Relaxed structures: P6/mmm YGa2(10-11) on I-42d MgGeAs2(110)

4 cells of YGa2(10-11) on 2 of MgGeAs2(110), with [1-210] along [1-10]; the film is strained by +1.2% and +0.9% in the plane and −0.5% along its normal. The learned potential PET-MAD placed the film on the substrate, for up to three pairs of terminations. DFT then relaxed up to 6 Å on each side of the interface, with the rest of the substrate held and the rest of the film rigid, and the same atoms of each slab alone.

The interface (44 As, 40 Ga, 22 Ge, 22 Mg and 20 Y atoms), relaxed in r2SCAN+rVV10:
148
Lattice="5.0837 6.695 0 -8.8169 6.695 0 0 0 48" pbc="T T F"
As -6.349 7.33 6.549
As 0.602 7.33 6.549
As -1.731 4.189 6.919
As -3.597 10.884 6.919
Mg -6.001 9.782 7.324
Mg 0.949 9.782 7.324
Ge -8.328 6.536 7.414
Ge -1.378 6.536 7.414
As -1.062 0.876 8.926
Mg -5.393 6.704 8.945
Mg 1.557 6.704 8.945
As -2.928 7.571 8.926
Ge -0.911 3.312 9.041
Ge -2.778 10.007 9.041
As 1.388 4.115 9.209
As -0.479 10.809 9.209
As -2.069 4.086 11.061
As -3.935 10.781 11.061
Ge -4.387 3.351 11.188
Mg -1.876 6.686 11.177
Mg 5.074 6.686 11.177
As -6.366 7.608 11.245
As 0.585 7.608 11.245
Ge -6.253 10.046 11.188
As -5.448 4.267 13.171
As 1.503 4.267 13.171
Mg -0.933 3.348 13.275
Ge -5.342 6.695 13.275
Ge 1.609 6.695 13.275
Mg -2.8 10.043 13.275
As -3.031 7.449 13.379
As 3.919 7.449 13.379
As -6.507 7.449 15.273
As 0.444 7.449 15.273
Ge 0 0 15.377
Mg -4.408 3.348 15.377
Mg 2.542 3.348 15.377
Ge -1.867 6.695 15.377
As -1.973 4.267 15.481
As -3.839 10.962 15.481
As -1.039 0.92 17.375
As -2.906 7.614 17.375
Ge -0.933 3.348 17.479
Mg -5.342 6.695 17.479
Mg 1.609 6.695 17.479
Ge -2.8 10.043 17.479
As 1.377 4.102 17.582
As -0.49 10.797 17.582
As -2.098 4.102 19.476
As -3.965 10.797 19.476
Mg 0 0 19.58
Ge -4.408 3.348 19.58
Ge 2.542 3.348 19.58
Mg -1.867 6.695 19.58
As -6.381 7.614 19.684
As 0.569 7.614 19.684
As -5.448 4.267 21.578
As 1.503 4.267 21.578
Mg -0.933 3.348 21.682
Ge -5.342 6.695 21.682
Ge 1.609 6.695 21.682
Mg -2.8 10.043 21.682
As -3.031 7.449 21.785
As 3.919 7.449 21.785
Mg -4.328 3.317 23.74
As 0.432 7.43 23.694
As -6.471 7.455 23.707
Mg -6.202 10.043 23.742
Ge 0.029 0.053 23.768
Ge -1.888 6.672 23.759
As -3.806 11.01 23.913
As -1.908 4.266 23.964
As -1.008 1.107 25.7
As -3.059 7.539 25.693
Mg 1.663 6.866 25.933
Ge -2.861 9.967 25.931
As -0.474 10.638 25.926
Ge -0.744 3.57 26.007
As 1.603 4.197 25.987
Mg -5.527 6.54 25.99
Mg 4.668 6.337 27.684
Mg -1.533 7.26 27.7
Ge -4.286 3.775 27.925
Ge 2.143 3.12 28.068
As -4.103 10.193 28.13
As -1.43 4.609 28.205
As -6.739 6.729 28.319
As 1.077 7.958 28.264
Ga 2.901 6.99 29.69
Ga -2.767 8.712 29.715
Ga 0.221 3.731 29.834
Ga -5.352 5.314 29.758
Y -2.927 3.366 30.402
Y -5.958 8.492 30.438
Y -3.369 11.89 30.422
Y -0.317 6.766 30.503
Ga -3.573 6.645 30.803
Ga -0.533 1.664 30.908
Ga 2.062 5.027 30.873
Ga -1.169 10.063 30.996
Ga -7.912 7.3 32.541
Ga -2.282 5.634 32.581
Ga 0.292 8.957 32.567
Ga -5.392 10.665 32.571
Y 0.259 3.731 33.053
Y -5.414 5.418 33.072
Y 2.795 7.072 33.055
Y -2.911 8.717 33.061
Ga -3.493 11.854 33.516
Ga -2.946 3.504 33.551
Ga -0.389 6.836 33.55
Ga -6.082 8.547 33.564
Ga -1.62 2.509 35.318
Ga 0.922 5.856 35.318
Ga -4.758 7.53 35.318
Ga -2.216 10.877 35.318
Y -2.238 5.614 35.767
Y -7.917 7.288 35.767
Y 0.304 8.962 35.767
Y -5.375 10.636 35.767
Ga 0.286 3.699 36.215
Ga -5.394 5.372 36.215
Ga 2.828 7.046 36.215
Ga -2.852 8.72 36.215
Ga 1.575 2.718 38
Ga -4.104 4.392 38
Ga 4.117 6.066 38
Ga -1.562 7.739 38
Y -1.609 2.498 38.421
Y 0.933 5.845 38.421
Y -4.747 7.519 38.421
Y -2.205 10.866 38.421
Ga -2.15 5.547 38.911
Ga -7.829 7.221 38.911
Ga 0.392 8.895 38.911
Ga -5.288 10.568 38.911
Ga -0.886 4.587 40.85
Ga -6.566 6.261 40.85
Ga 1.656 7.935 40.85
Ga -4.024 9.608 40.85
Y 1.647 2.663 41.086
Y -4.032 4.337 41.086
Y 4.189 6.01 41.086
Y -1.49 7.684 41.086
Ga -1.243 2.218 41.481
Ga 1.299 5.565 41.481
Ga -4.381 7.239 41.481
Ga -1.839 10.587 41.481

The strained slab of P6/mmm YGa2(10-11) alone (40 Ga and 20 Y atoms), relaxed in r2SCAN+rVV10:
60
Lattice="5.0837 6.695 0 -8.8169 6.695 0 0 0 25.6" pbc="T T F"
Ga -0.042 3.975 7.036
Ga -5.721 5.648 7.036
Ga 2.5 7.322 7.036
Ga -3.179 8.996 7.036
Y -2.95 3.545 7.441
Y -0.408 6.892 7.441
Y -6.088 8.566 7.441
Y -3.546 11.914 7.441
Ga -0.442 1.64 7.74
Ga 2.1 4.988 7.74
Ga -3.58 6.661 7.74
Ga -1.038 10.009 7.74
Ga -2.263 5.662 9.601
Ga -7.943 7.336 9.601
Ga 0.278 9.009 9.601
Ga -5.4 10.683 9.6
Y 0.291 3.723 10.121
Y -5.388 5.396 10.121
Y 2.833 7.07 10.121
Y -2.846 8.744 10.121
Ga -2.931 3.53 10.581
Ga -0.389 6.877 10.581
Ga -6.069 8.552 10.581
Ga -3.527 11.899 10.581
Ga -1.627 2.542 12.354
Ga 0.915 5.889 12.354
Ga -4.764 7.563 12.354
Ga -2.222 10.91 12.354
Y -2.244 5.647 12.803
Y -7.924 7.321 12.803
Y 0.298 8.995 12.803
Y -5.382 10.669 12.803
Ga 0.279 3.732 13.25
Ga -5.4 5.405 13.25
Ga 2.821 7.079 13.25
Ga -2.859 8.753 13.25
Ga 1.569 2.751 15.035
Ga -4.111 4.425 15.035
Ga 4.111 6.099 15.035
Ga -1.569 7.772 15.035
Y -1.616 2.531 15.456
Y 0.926 5.878 15.456
Y -4.753 7.552 15.456
Y -2.212 10.899 15.456
Ga -2.157 5.58 15.946
Ga -7.836 7.254 15.946
Ga 0.385 8.928 15.946
Ga -5.294 10.601 15.946
Ga -0.893 4.62 17.886
Ga -6.572 6.294 17.886
Ga 1.649 7.968 17.886
Ga -4.031 9.641 17.886
Y 1.64 2.696 18.121
Y -4.039 4.37 18.121
Y 4.182 6.043 18.121
Y -1.497 7.717 18.121
Ga -1.25 2.251 18.517
Ga 1.292 5.598 18.517
Ga -4.387 7.272 18.517
Ga -1.845 10.62 18.517
